Relaxed structures from a DFT study of the aqueous equilibrium [Zn(H3SiO4)(H2O)5]⁺ ⇌ [Zn(H3SiO4)(OH)(H2O)4] + H⁺; ligand, in any protonation state: silicate

They can include metastable forms and fragments. Learned potentials proposed many of the starting structures.

A dissolved species (13 H, 9 O, 1 Si and 1 Zn atoms, charge +1, singlet), relaxed in B3LYP-D4 in a continuum of water:
24
pbc="F F F"
Zn 0.53 -0.084 0.763
O -0.328 0.184 -2.684
Si -1.458 -0.5 -1.673
O -0.681 -1.108 -0.435
O -2.422 -1.563 -2.483
O -2.461 0.771 -1.287
O 1.897 1.018 2.004
O 1.914 -1.727 0.943
O -0.806 1.647 0.831
O -0.348 -0.73 2.635
O 1.634 0.845 -0.88
H 1.532 1.256 2.871
H 1.093 0.682 -1.688
H -3.342 0.567 -0.939
H -1.494 1.559 0.135
H 2.827 -1.468 1.147
H -0.412 -1.696 2.711
H 2.488 0.417 -1.044
H -0.363 2.492 0.656
H 2.195 1.854 1.611
H 1.972 -2.266 0.138
H -0.629 0.711 -3.44
H -2.078 -2.454 -2.642
H -1.257 -0.407 2.75

A dissolved species (11 H, 8 O, 1 Si and 1 Zn atoms, charge +1, singlet), relaxed in B3LYP-D4 in a continuum of water:
21
pbc="F F F"
Zn 0.772 -0.669 0.406
O -0.459 -0.756 -1.094
Si -1.522 0.389 -1.369
O -0.698 1.837 -1.379
O -2.423 0.244 -2.736
O -2.617 0.387 -0.122
O 1.416 -2.195 1.616
O -0.835 -0.442 1.858
O 1.247 1.368 0.533
O 2.578 -0.913 -0.714
H -1.615 -0.084 1.376
H 0.635 1.799 -0.111
H 3.383 -0.631 -0.249
H 1.057 -2.21 2.519
H -1.977 0.313 -3.594
H -3.287 1.086 -0.068
H -1.182 2.661 -1.538
H -0.659 0.183 2.58
H 2.376 -2.318 1.699
H 2.759 -1.821 -1.008
H 1.049 1.774 1.393

A dissolved species (13 H, 9 O, 1 Si and 1 Zn atoms, charge +1, singlet), relaxed in B3LYP-D4 in a continuum of water:
24
pbc="F F F"
Zn 0.819 0.335 0.207
O -2.396 -0.144 -1.622
Si -2.203 -0.601 -0.035
O -1.091 0.215 0.742
O -3.714 -0.515 0.615
O -1.679 -2.177 -0.141
O 1.042 -1.818 -0.062
O 0.362 0.457 -1.934
O 0.932 2.502 0.244
O 2.904 0.412 -0.311
O 1.519 0.296 2.248
H -2.951 0.629 -1.806
H -3.795 -0.56 1.579
H -2.179 -2.805 -0.684
H 0.124 -2.18 -0.085
H 1.473 -2.246 0.695
H -0.607 0.363 -2.066
H 0.596 1.316 -2.32
H 0.073 2.91 0.044
H 1.181 2.855 1.114
H 3.186 1.276 -0.654
H 3.145 -0.226 -1.002
H 2.364 -0.162 2.382
H 0.894 -0.133 2.854

A dissolved species (13 H, 9 O, 1 Si and 1 Zn atoms, charge +1, singlet), relaxed in B3LYP-D4 in a continuum of water:
24
pbc="F F F"
Zn 0.579 0.001 0.66
O -0.321 0.213 -2.769
Si -1.434 -0.475 -1.742
O -0.636 -1.055 -0.504
O -2.39 -1.561 -2.529
O -2.451 0.787 -1.364
O 1.929 1.094 1.922
O 2.036 -1.594 0.773
O -0.713 1.778 0.643
O -0.356 -0.609 2.523
O 1.664 0.901 -1
H 1.535 1.376 2.764
H 1.104 0.738 -1.796
H -3.324 0.574 -1.002
H -1.099 1.971 1.512
H 1.641 -2.48 0.715
H 0.204 -1.172 3.082
H 2.502 0.444 -1.174
H -1.476 1.62 0.044
H 2.256 1.91 1.51
H 2.571 -1.604 1.583
H -0.631 0.727 -3.529
H -2.035 -2.45 -2.679
H -1.155 -1.135 2.357

A dissolved species (11 H, 8 O, 1 Si and 1 Zn atoms, charge +1, singlet), relaxed in B3LYP-D4 in a continuum of water:
21
pbc="F F F"
Zn -0.463 -0.224 0.952
O 1.23 0.541 0.299
Si 1.552 0.729 -1.243
O 2.989 1.45 -1.585
O 0.416 1.649 -2.037
O 1.44 -0.779 -1.937
O -1.6 1.198 -0.114
O -2.316 -0.87 1.748
O 0.194 -0.303 2.923
O -0.249 -1.994 -0.148
H 3.771 1.182 -1.081
H 0.584 2.597 -2.146
H 1.497 -0.866 -2.9
H -1.089 1.489 -0.903
H -2.469 0.911 -0.438
H -3.02 -0.974 1.087
H -2.283 -1.716 2.225
H 0.999 0.212 3.097
H -0.434 -0.067 3.626
H 0.317 -1.782 -0.93
H -1.067 -2.384 -0.495

A dissolved species with 12 outer waters (37 H, 21 O, 1 Si and 1 Zn atoms, charge +1, singlet), relaxed in B3LYP-D4 in a continuum of water:
60
pbc="F F F"
Zn 0.239 0.337 1.255
O -0.479 0.336 -2.335
Si -1.726 0.021 -1.286
O -1.072 -0.591 0.03
O -2.878 -0.921 -1.977
O -2.485 1.475 -1.007
O 1.644 1.55 2.429
O 1.513 -1.307 1.652
O -0.95 2.17 1.253
O -0.852 -0.246 3.048
O 1.428 1.031 -0.459
H 1.386 1.511 3.39
H 0.895 0.808 -1.257
H -3.47 1.448 -1.059
H -1.656 2.071 0.579
H 2.413 -0.998 1.894
H -0.984 -1.239 3.061
H 2.285 0.534 -0.555
H -0.374 2.887 0.906
H 1.604 2.484 2.169
H 1.646 -1.871 0.856
H -0.582 1.008 -3.067
H -2.738 -1.908 -1.99
H -1.743 0.137 3.046
O -2.426 -3.571 -1.879
H -1.796 -3.571 -1.114
H -1.904 -3.875 -2.638
O -1.263 3.828 -1.94
H -1.766 3.067 -1.577
H -0.472 3.883 -1.361
O 1.952 -2.764 -0.643
H 2.44 -3.592 -0.768
H 1.597 -2.505 -1.537
O 3.695 -0.439 -0.645
H 3.97 -0.32 0.288
H 3.248 -1.311 -0.657
O 0.69 1.099 4.895
H 1.256 0.526 5.434
H 0.075 0.49 4.424
O -0.789 -3.182 0.276
H 0.144 -3.315 0.019
H -0.907 -2.185 0.18
O -0.699 2.3 -4.125
H -0.835 2.984 -3.419
H 0.154 2.514 -4.533
O -1.186 -2.899 2.976
H -0.504 -3.358 3.489
H -0.993 -3.117 2.029
O 3.907 0.031 2.1
H 3.278 0.758 2.311
H 4.518 -0.034 2.849
O -5.1 0.723 -1.358
H -4.629 -0.057 -1.717
H -5.565 1.107 -2.117
O 0.936 -1.939 -2.997
H 1.629 -1.721 -3.639
H 0.468 -1.089 -2.823
O 0.891 3.684 -0.136
H 1.321 2.812 -0.299
H 1.598 4.312 0.073

A dissolved species (8 H, 7 O, 1 Si and 1 Zn atoms, singlet), relaxed in B3LYP-D4 in a continuum of water:
17
pbc="F F F"
Zn -0.741 1.513 0.375
O 0.778 1.045 -0.732
Si 1.241 -0.458 -0.949
O 1.588 -1.086 0.554
O 2.515 -0.69 -1.961
O -0.02 -1.297 -1.625
O -2.109 0.127 -0.461
O -1.458 3.22 0.722
O -0.178 0.39 2.077
H 1.852 -2.015 0.635
H 3.383 -0.357 -1.69
H 0.059 -2.251 -1.775
H -1.576 -0.561 -0.924
H -2.665 -0.347 0.179
H -2.233 3.152 1.299
H 0.461 -0.292 1.76
H -0.896 -0.094 2.516

A dissolved species (10 H, 8 O, 1 Si and 1 Zn atoms, singlet), relaxed in B3LYP-D4 in a continuum of water:
20
pbc="F F F"
Zn -0.385 1.4 0.237
O -1.155 -0.358 0.598
Si -0.418 -1.74 0.377
O -1.331 -3.096 0.579
O 0.805 -1.875 1.49
O 0.232 -1.732 -1.158
O -2.032 1.794 -1.229
O -0.467 3.213 0.824
O 1.371 0.866 1.643
O 0.884 0.926 -1.425
H 2.241 1.144 1.315
H -1.852 2.522 -1.844
H 0.193 3.364 1.515
H 1.822 1.091 -1.24
H 1.412 -2.628 1.451
H -2.058 -3.251 -0.042
H 0.736 -2.501 -1.464
H 1.41 -0.113 1.694
H -2.211 1.026 -1.794
H 0.804 -0.052 -1.529

A dissolved species (8 H, 7 O, 1 Si and 1 Zn atoms, singlet), relaxed in B3LYP-D4 in a continuum of water:
17
pbc="F F F"
Zn -0.622 1.099 1.189
O -1.392 0.38 -0.434
Si -0.607 -0.647 -1.355
O -1.537 -1.072 -2.641
O 0.864 -0.07 -1.883
O -0.191 -1.951 -0.414
O 1.279 1.594 0.384
O -0.064 -0.744 2.065
O -1.347 2.375 2.369
H 0.8 -0.748 2.506
H 0.876 0.491 -2.674
H -0.775 2.486 3.141
H 2.038 1.381 0.951
H 0.434 -2.608 -0.759
H -1.168 -1.662 -3.314
H 0.008 -1.381 1.314
H 1.405 1.077 -0.444

A dissolved species (10 H, 8 O, 1 Si and 1 Zn atoms, singlet), relaxed in B3LYP-D4 in a continuum of water:
20
pbc="F F F"
Zn -0.291 1.362 0.321
O -1.155 -0.374 0.568
Si -0.479 -1.761 0.204
O -1.499 -3.053 0.237
O 0.809 -1.974 1.229
O 0.212 -1.801 -1.31
O -1.845 1.897 -1.202
O -0.317 3.156 0.97
O 1.388 0.694 1.733
O 1.024 0.902 -1.323
H 2.269 0.999 1.465
H -1.603 2.658 -1.754
H 0.329 3.258 1.683
H 1.962 0.988 -1.089
H 1.414 -2.716 1.08
H -2.15 -3.101 0.953
H -0.364 -1.971 -2.07
H 1.413 -0.286 1.656
H -2.01 1.174 -1.829
H 0.893 -0.052 -1.523

A dissolved species (12 H, 9 O, 1 Si and 1 Zn atoms, singlet), relaxed in B3LYP-D4 in a continuum of water:
23
pbc="F F F"
Zn 0.655 0.212 -0.319
O -0.785 -1.212 -0.424
Si -2.226 -0.836 0.132
O -2.09 -0.859 1.808
O -2.743 0.645 -0.353
O -3.465 -1.845 -0.303
O 0.47 0.222 1.922
O -0.462 1.845 -0.669
O 1.231 0.014 -2.448
O 2.17 -1.388 -0.054
O 2.455 1.473 0.032
H -2.843 -0.534 2.325
H -3.414 -2.763 0.002
H 0.482 1.119 2.29
H -0.436 -0.121 2.099
H -0.293 2.527 -0.003
H -1.925 1.241 -0.493
H 1.04 0.831 -2.937
H 2.181 -0.139 -2.578
H 2.513 -1.413 0.854
H 1.727 -2.243 -0.173
H 2.47 2.223 -0.584
H 3.289 1.002 -0.128

A dissolved species (8 H, 7 O, 1 Si and 1 Zn atoms, singlet), relaxed in B3LYP-D4 in a continuum of water:
17
pbc="F F F"
Zn 0.825 -0.135 0.948
O -0.684 -1.154 0.236
Si -1.702 -0.225 -0.572
O -2.154 1.106 0.284
O -0.868 0.246 -1.947
O -3.133 -0.913 -1.005
O 1.682 0.472 -0.881
O 0.078 1.42 1.799
O 2.233 -1.275 1.857
H -1.278 0.906 -2.527
H -3.108 -1.641 -1.644
H 0.915 0.444 -1.503
H 2.349 -0.13 -1.249
H -1.417 1.403 0.89
H 0.642 2.201 1.704
H 2.942 -0.795 2.319
H 2.68 -1.929 1.291

A dissolved species (8 H, 7 O, 1 Si and 1 Zn atoms, singlet), relaxed in B3LYP-D4 in a continuum of water:
17
pbc="F F F"
Zn 1.465 0.845 -0.479
O 0.041 -0.753 -0.968
Si -1.488 -0.594 -0.319
O -1.97 0.89 -0.709
O -2.562 -1.658 -0.915
O -1.205 -0.832 1.287
O 1.305 0.386 1.577
O 0.182 2.243 -0.783
O 3.174 0.471 -1.171
H 0.255 2.945 -0.119
H 0.461 -0.094 1.738
H 3.575 -0.267 -0.689
H -2.601 -2.56 -0.56
H -1.931 -0.761 1.926
H 2.009 -0.196 1.905
H 0.468 -1.625 -0.983
H -1.181 1.56 -0.737

A dissolved species (12 H, 9 O, 1 Si and 1 Zn atoms, singlet), relaxed in B3LYP-D4 in a continuum of water:
23
pbc="F F F"
Zn -0.303 0.741 0.255
O -0.507 -1.3 0.322
Si 0.826 -2.156 0.169
O 1.233 -2.087 -1.459
O 2.065 -1.569 1.074
O 0.735 -3.746 0.614
O 0.508 0.565 -1.833
O -2.35 0.336 -0.7
O -0.646 2.814 -0.302
O 1.441 0.972 1.188
O -1.491 1.045 2.079
H -1.577 2.993 -0.513
H 2.037 1.531 0.67
H -2.354 0.493 -1.658
H 0.86 -0.353 -1.9
H -2.378 1.402 1.913
H 2.088 -2.458 -1.724
H 0.157 -4.321 0.091
H 1.955 -0.563 1.178
H -0.424 3.441 0.406
H -2.073 -0.598 -0.594
H 1.273 1.145 -1.968
H -1.075 1.674 2.69

A dissolved species (12 H, 9 O, 1 Si and 1 Zn atoms, singlet), relaxed in B3LYP-D4 in a continuum of water:
23
pbc="F F F"
Zn 0.746 0.237 -0.281
O -0.721 -1.15 -0.487
Si -2.166 -0.764 0.052
O -2.076 -0.883 1.727
O -2.628 0.756 -0.366
O -3.421 -1.71 -0.469
O 0.479 0.198 1.959
O -0.316 1.917 -0.587
O 1.379 0.102 -2.403
O 2.173 -1.432 0.004
O 2.582 1.399 0.133
H -2.837 -0.578 2.242
H -3.407 -2.644 -0.214
H 0.468 1.091 2.338
H -0.431 -0.154 2.096
H -0.146 2.563 0.112
H -1.793 1.336 -0.463
H 1.03 -0.706 -2.814
H 0.978 0.828 -2.909
H 2.544 -1.448 0.9
H 1.652 -2.249 -0.06
H 2.526 2.285 -0.26
H 3.385 1.007 -0.247

A dissolved species (12 H, 9 O, 1 Si and 1 Zn atoms, singlet), relaxed in B3LYP-D4 in a continuum of water:
23
pbc="F F F"
Zn 0.657 0.212 -0.324
O -0.776 -1.222 -0.418
Si -2.221 -0.847 0.127
O -2.096 -0.857 1.804
O -2.74 0.629 -0.372
O -3.454 -1.863 -0.307
O 0.46 0.237 1.923
O -0.463 1.844 -0.672
O 1.205 0.04 -2.462
O 2.129 -1.418 -0.073
O 2.46 1.46 0.033
H -2.852 -0.528 2.313
H -3.4 -2.78 0
H 0.462 1.138 2.281
H -0.447 -0.109 2.096
H -0.303 2.52 0.002
H -1.925 1.229 -0.507
H 1.103 0.888 -2.924
H 2.127 -0.22 -2.613
H 2.678 -1.341 0.724
H 1.615 -2.231 0.057
H 2.478 2.22 -0.572
H 3.303 1.002 -0.118

A dissolved species with 12 outer waters (36 H, 21 O, 1 Si and 1 Zn atoms, singlet), relaxed in B3LYP-D4 in a continuum of water:
59
pbc="F F F"
Zn 0.885 0.588 0.444
O -0.693 -0.77 0.386
Si -2.178 -0.219 0.63
O -2.253 0.358 2.178
O -2.532 0.993 -0.437
O -3.347 -1.356 0.382
O 0.376 1.084 2.541
O -0.211 2.166 -0.293
O 1.58 0.1 -1.622
O 2.088 -1.003 1.259
O 2.688 1.829 0.687
H -3.113 0.741 2.493
H -3.123 -2.272 0.701
H 0.592 2.031 2.69
H -0.601 0.988 2.603
H -0.182 2.912 0.322
H -1.713 1.599 -0.456
H 0.961 -0.596 -1.959
H 1.361 0.91 -2.143
H 3.046 -0.977 1.034
H 1.746 -1.904 1.106
H 2.956 2.279 -0.159
H 3.454 1.255 0.902
O -2.545 -3.776 1.301
H -1.561 -3.701 1.235
H -2.781 -4.506 0.709
O -4.696 1.293 2.892
H -4.914 1.122 3.821
H -5.225 0.635 2.375
O 0.926 2.588 -2.542
H 0.315 2.841 -3.248
H 0.393 2.537 -1.668
O 4.275 0.162 -2.004
H 3.303 -0.018 -1.96
H 4.617 -0.366 -2.741
O 0.316 -4.249 -1.617
H 1.207 -4.392 -1.969
H 0.042 -3.365 -1.961
O 0.174 -3.194 0.995
H 0.308 -3.62 0.119
H -0.177 -2.283 0.781
O 1.529 3.601 2.469
H 2.097 3.851 3.213
H 2.107 3.082 1.863
O 3.512 2.891 -1.68
H 2.636 2.894 -2.13
H 3.926 2.049 -1.962
O -5.855 -0.57 1.238
H -5.003 -0.941 0.905
H -6.291 -1.306 1.693
O -0.403 -1.673 -2.125
H -0.575 -1.406 -1.179
H -1.095 -1.187 -2.629
O 4.619 -0.215 0.664
H 5.493 -0.46 1
H 4.694 -0.157 -0.319
O -2.458 -0.01 -3.043
H -2.164 0.703 -3.63
H -2.536 0.411 -2.153

A dissolved species with 12 outer waters (32 H, 19 O, 1 Si and 1 Zn atoms, singlet), relaxed in B3LYP-D4 in a continuum of water:
53
pbc="F F F"
Zn -1.072 0.252 -0.068
O 0.339 -0.843 -0.818
Si 0.527 -2.421 -0.629
O 0.148 -2.766 0.953
O 2.049 -2.922 -0.997
O -0.49 -3.356 -1.52
O -2.948 -0.406 -0.494
O -1.158 2.17 -0.162
O -0.803 -0.385 1.905
H 0.146 -3.692 1.237
H 2.828 -2.401 -0.655
H -0.35 -3.45 -2.504
H -3.05 -1.395 -0.56
H -3.574 -0.084 0.211
H -2.047 2.442 -0.43
H -0.68 -1.357 1.915
H -1.489 -0.093 2.551
O -4.46 0.658 1.454
H -5.105 0.06 1.862
H -3.811 0.865 2.168
O 2.84 2.896 -1.59
H 2.822 2.732 -2.545
H 1.99 3.378 -1.391
O 1.487 1.135 2.516
H 0.761 0.482 2.436
H 1.916 1.085 1.628
O -0.636 2.964 2.324
H 0.176 2.427 2.48
H -0.883 2.71 1.385
O 0.52 4.1 -0.958
H 0.609 4.622 -0.13
H -0.098 3.358 -0.704
O -0.01 -3.603 -4.145
H -0.327 -4.444 -4.508
H 0.973 -3.7 -4.075
O 2.472 0.684 -0.032
H 2.609 1.449 -0.644
H 1.699 0.174 -0.385
O 2.648 -3.756 -3.552
H 3.196 -3.072 -3.965
H 2.498 -3.442 -2.627
O 0.609 5.317 1.596
H -0.002 6.062 1.693
H 0.12 4.535 1.955
O -3.112 -3.065 -0.824
H -3.247 -3.56 -0.002
H -2.18 -3.259 -1.091
O 4.101 -1.462 -0.078
H 4.8 -1.375 -0.743
H 3.632 -0.585 -0.072
O -2.481 1.177 3.303
H -1.86 1.916 3.071
H -2.642 1.243 4.256
